Relaxed structures: Pm-3m TiRu(100) on P63mc CdS(11-20)

5 cells of TiRu(100) on 1 of CdS(11-20), with [02-1] along [0001]; the film is strained by +4.9% and −1.3% in the plane and −0.3% along its normal. The learned potential PET-MAD placed the film on the substrate, for up to three pairs of terminations. DFT then relaxed up to 6 Å on each side of the interface, with the rest of the substrate held and the rest of the film rigid, and the same atoms of each slab alone.

The interface (18 Cd, 20 Ru, 18 S and 20 Ti atoms), relaxed in r2SCAN+rVV10:
76
Lattice="6.7608 0 0 0 7.1867 0 0 0 43.2" pbc="T T F"
S 0.743 2.268 7.174
S 4.123 4.918 7.178
Cd 3.047 2.802 7.793
Cd 6.428 4.382 7.792
Cd 6.753 1.165 9.296
Cd 3.371 6.02 9.299
S 4.187 1.238 9.396
S 0.806 5.948 9.395
S 0.809 2.373 11.417
S 4.19 4.813 11.419
Cd 3.357 2.417 11.489
Cd 6.738 4.767 11.489
Cd 0.003 1.198 13.514
S 4.223 1.198 13.514
S 0.842 5.989 13.514
Cd 3.383 5.989 13.514
S 0.842 2.396 15.589
Cd 3.383 2.396 15.589
Cd 0.003 4.791 15.589
S 4.223 4.791 15.589
Cd 0.003 1.198 17.664
S 4.223 1.198 17.664
S 0.842 5.989 17.664
Cd 3.383 5.989 17.664
Cd 3.326 2.358 19.717
S 4.244 4.723 19.674
Cd 0.028 4.811 19.736
S 0.791 2.39 19.761
Cd 3.38 5.957 21.674
S 4.173 1.154 21.785
S 0.836 6.119 21.77
Cd 6.705 1.537 22.076
Cd 0.579 4.238 23.445
Cd 2.446 1.842 23.538
S 4.114 4.44 23.645
S 6.153 0.164 24.743
Ti 0.3 2.312 25.514
Ti 2.952 3.841 25.648
Ti 5.433 5.144 25.571
Ti 1.505 6.577 25.728
Ti 4.143 0.967 25.802
Ru 4.88 3.048 27.133
Ru 0.823 4.483 27.098
Ru 6.231 0.155 27.195
Ru 2.159 1.578 27.179
Ru 3.521 5.949 27.169
Ti 0.14 2.329 28.672
Ti 2.842 3.757 28.695
Ti 5.556 5.186 28.684
Ti 1.496 6.619 28.724
Ti 4.199 0.893 28.75
Ru 6.234 0.168 30.174
Ru 2.173 1.611 30.182
Ru 4.884 3.042 30.173
Ru 0.824 4.476 30.162
Ru 3.533 5.912 30.183
Ti 4.203 0.885 31.742
Ti 0.147 2.322 31.742
Ti 2.851 3.759 31.742
Ti 5.555 5.197 31.742
Ti 1.499 6.634 31.742
Ru 6.235 0.167 33.192
Ru 2.178 1.604 33.192
Ru 4.882 3.041 33.192
Ru 0.826 4.479 33.192
Ru 3.53 5.916 33.192
Ti 4.204 0.882 34.842
Ti 0.148 2.319 34.842
Ti 2.852 3.757 34.842
Ti 5.557 5.194 34.842
Ti 1.5 6.631 34.842
Ru 6.235 0.166 36.045
Ru 2.178 1.603 36.045
Ru 4.883 3.04 36.045
Ru 0.826 4.478 36.045
Ru 3.531 5.915 36.045

The strained slab of Pm-3m TiRu(100) alone (20 Ru and 20 Ti atoms), relaxed in r2SCAN+rVV10:
40
Lattice="6.7608 0 0 0 7.1867 0 0 0 24" pbc="T T F"
Ti 4.198 0.895 6.859
Ti 0.142 2.333 6.859
Ti 2.846 3.77 6.859
Ti 5.55 5.207 6.86
Ti 1.495 6.645 6.859
Ru 6.226 0.177 8.213
Ru 2.169 1.614 8.213
Ru 4.873 3.052 8.213
Ru 0.817 4.489 8.213
Ru 3.521 5.927 8.213
Ti 4.198 0.895 9.829
Ti 0.141 2.333 9.829
Ti 2.845 3.77 9.829
Ti 5.55 5.207 9.829
Ti 1.493 6.645 9.829
Ru 6.225 0.177 11.278
Ru 2.169 1.614 11.278
Ru 4.873 3.052 11.278
Ru 0.817 4.489 11.278
Ru 3.521 5.926 11.278
Ti 4.197 0.896 12.851
Ti 0.14 2.333 12.851
Ti 2.844 3.771 12.851
Ti 5.549 5.208 12.851
Ti 1.492 6.645 12.851
Ru 6.228 0.178 14.301
Ru 2.171 1.615 14.301
Ru 4.876 3.053 14.301
Ru 0.819 4.49 14.301
Ru 3.524 5.928 14.301
Ti 4.198 0.893 15.951
Ti 0.141 2.331 15.951
Ti 2.845 3.768 15.951
Ti 5.55 5.205 15.951
Ti 1.493 6.643 15.951
Ru 6.228 0.177 17.154
Ru 2.172 1.614 17.154
Ru 4.876 3.052 17.154
Ru 0.819 4.489 17.154
Ru 3.524 5.926 17.154

The interface (18 Cd, 20 Ru, 18 S and 20 Ti atoms), relaxed in r2SCAN+rVV10:
76
Lattice="6.7608 0 0 0 7.1867 0 0 0 43.2" pbc="T T F"
S 0.743 2.268 7.25
S 4.123 4.918 7.254
Cd 3.047 2.802 7.868
Cd 6.428 4.382 7.868
Cd 6.753 1.165 9.371
Cd 3.371 6.02 9.375
S 4.187 1.238 9.471
S 0.806 5.948 9.471
S 0.809 2.373 11.493
S 4.19 4.813 11.494
Cd 3.357 2.417 11.564
Cd 6.738 4.767 11.564
Cd 0.003 1.198 13.59
S 4.223 1.198 13.59
S 0.842 5.989 13.59
Cd 3.383 5.989 13.59
S 0.842 2.396 15.665
Cd 3.383 2.396 15.665
Cd 0.003 4.791 15.665
S 4.223 4.791 15.665
Cd 0.003 1.198 17.739
S 4.223 1.198 17.739
S 0.842 5.989 17.739
Cd 3.383 5.989 17.739
S 0.877 2.506 19.718
Cd 3.399 2.516 19.732
Cd 6.668 4.853 19.793
S 4.151 4.874 19.948
S 4.358 0.984 21.457
Cd 0.122 1.18 21.663
S 0.834 5.944 21.877
Cd 3.354 5.781 22.278
Cd 6.05 5.451 23.812
Cd 4.26 0.855 23.903
S 0.331 2.198 24.122
S 3.17 3.733 24.275
Ru 3.75 5.748 25.402
Ru 5.136 3.064 25.527
Ru 1.131 4.189 25.473
Ru 6.507 0.379 25.608
Ru 2.304 1.713 25.565
Ti 5.785 5.236 26.839
Ti 1.741 6.603 26.827
Ti 4.443 0.875 26.895
Ti 0.388 2.347 27.02
Ti 3.096 3.728 26.959
Ru 3.767 5.915 28.448
Ru 6.469 0.142 28.496
Ru 2.42 1.583 28.502
Ru 5.114 3.047 28.495
Ru 1.062 4.494 28.477
Ti 5.793 5.203 29.939
Ti 1.738 6.628 29.936
Ti 4.442 0.876 29.952
Ti 0.382 2.316 29.985
Ti 3.09 3.76 29.971
Ru 6.469 0.164 31.492
Ru 2.412 1.601 31.492
Ru 5.116 3.038 31.492
Ru 1.06 4.476 31.492
Ru 3.764 5.913 31.492
Ti 4.441 0.885 32.982
Ti 0.385 2.323 32.982
Ti 3.089 3.76 32.982
Ti 5.793 5.197 32.982
Ti 1.737 6.635 32.982
Ru 6.468 0.159 34.577
Ru 2.412 1.596 34.577
Ru 5.116 3.034 34.577
Ru 1.06 4.471 34.577
Ru 3.764 5.908 34.577
Ti 4.442 0.882 35.931
Ti 0.386 2.319 35.931
Ti 3.09 3.757 35.931
Ti 5.794 5.194 35.931
Ti 1.738 6.631 35.931

The strained slab of Pm-3m TiRu(100) alone (20 Ru and 20 Ti atoms), relaxed in r2SCAN+rVV10:
40
Lattice="6.7608 0 0 0 7.1867 0 0 0 24" pbc="T T F"
Ru 6.473 0.182 6.854
Ru 2.417 1.62 6.854
Ru 5.121 3.057 6.854
Ru 1.065 4.494 6.854
Ru 3.768 5.932 6.854
Ti 4.444 0.9 8.093
Ti 0.388 2.338 8.093
Ti 3.093 3.775 8.093
Ti 5.797 5.213 8.093
Ti 1.74 6.65 8.093
Ru 6.473 0.182 9.725
Ru 2.417 1.62 9.725
Ru 5.121 3.057 9.725
Ru 1.064 4.494 9.725
Ru 3.769 5.932 9.725
Ti 4.445 0.901 11.159
Ti 0.388 2.338 11.159
Ti 3.093 3.776 11.159
Ti 5.797 5.213 11.159
Ti 1.74 6.65 11.159
Ru 6.473 0.182 12.716
Ru 2.416 1.62 12.716
Ru 5.121 3.057 12.716
Ru 1.064 4.494 12.716
Ru 3.769 5.932 12.716
Ti 4.446 0.904 14.206
Ti 0.389 2.341 14.206
Ti 3.093 3.779 14.206
Ti 5.798 5.216 14.206
Ti 1.741 6.653 14.206
Ru 6.473 0.178 15.801
Ru 2.416 1.615 15.801
Ru 5.12 3.052 15.801
Ru 1.064 4.49 15.801
Ru 3.768 5.927 15.801
Ti 4.446 0.9 17.155
Ti 0.39 2.338 17.155
Ti 3.094 3.775 17.155
Ti 5.798 5.212 17.155
Ti 1.742 6.65 17.155
